Computed properties of Li5CoSeO2 (P4/mmm)

Li5CoSeO2 was built from K5CoSeO2 (P4/mmm; itself a constructed crystal) by replacing K by Li.

How was it computed?
VASP relaxed the cell in PBEsol, with PBE PAW potentials (Li_sv, O, Co, Se), a 520 eV cutoff, Gaussian smearing of 0.02 eV. That geometry also served for G0W0@HSE06 (VASP) and AM05+U+SOC (VASP; U = 3.32 eV on Co d).

Computing times, on virtual CPUs of a shared Intel Xeon server
Method | k-points | One run
PBEsol (VASP) | 6×6×4 | 2.3 min on 1 CPU
AM05+U+SOC (VASP) | 6×6×4 | 6.2 min on 2 CPUs
r2SCAN (VASP) | 6×6×4 | 3.3 min on 6 CPUs
MS-PBEl (VASP) | 6×6×4 | 3.6 min on 8 CPUs
DD-r2SCANH (VASP) | 3×3×2 | 5.7 min on 4 CPUs
HSE06 (VASP) | 4×4×2 | 6 min on 12 CPUs
G0W0@HSE06 (VASP) | 4×4×2 | 71 min on 16 CPUs
evGW0@r2SCAN (VASP) | 4×4×2 | 40 min on 16 CPUs
One run is the wall time to compute the 9-atom cell from scratch, at fixed geometry with those k-points, plus any analysis of its bands, orbitals and charges, which differs between methods. One run of DD-r2SCANH (VASP) leaves out the run for its permittivity. Semilocal runs correct the energies, forces and stresses of HSE06 (VASP) for a coarse k-mesh, and a single run's time leaves them out.

The G0W0@HSE06 gap is rough, as its basis and k-mesh aren't fully converged. Bulk Li5CoSeO2 was computed with parallel spins. At its relaxed geometry under PBEsol, the lower of two antiparallel starts ends within 15 meV per magnetic atom, so the true order is left open. A review of the runs doubts the band gap from DD-r2SCANH (VASP), as the k-points may have missed a band edge, or a crossing of bands.

Where are the atoms?
Tetragonal, P4/mmm (No. 123), with a = 3.960 Å, c = 7.451 Å
O 2g (0, 0, 0.267)
Li 1a (0, 0, 0), 4i (0, 1/2, 0.241)
Co 1b (0, 0, 1/2)
Se 1c (1/2, 1/2, 0)

What is known of its stability?
At 0 K, the machine-learned potential MACE-MPA-0 finds no imaginary vibration in a supercell of 36 atoms.

What does the calculation predict?
Property | PBEsol | G0W0@HSE06 | AM05+U+SOC
Band gap (eV) | 0.44 | 1.88 | 1.18
Formation energy (eV/atom) | −1.366 | n/a | n/a
Spin moment per atom (μB) | 0.22 | n/a | 0.22
Volume per atom (Å³) | 12.98 | n/a | n/a

In PBEsol the valence edge is mainly Co d; the conduction edge is mainly Co d. The self-consistent evGW0@r2SCAN in the program VASP gives a band gap of 1.23 eV. The hybrid DD-r2SCANH in the program VASP disagrees on the band gap, giving 3.38 eV. PBEsol+DMFT in the program w2dynamics has no result, as its Monte Carlo chains stayed in different states.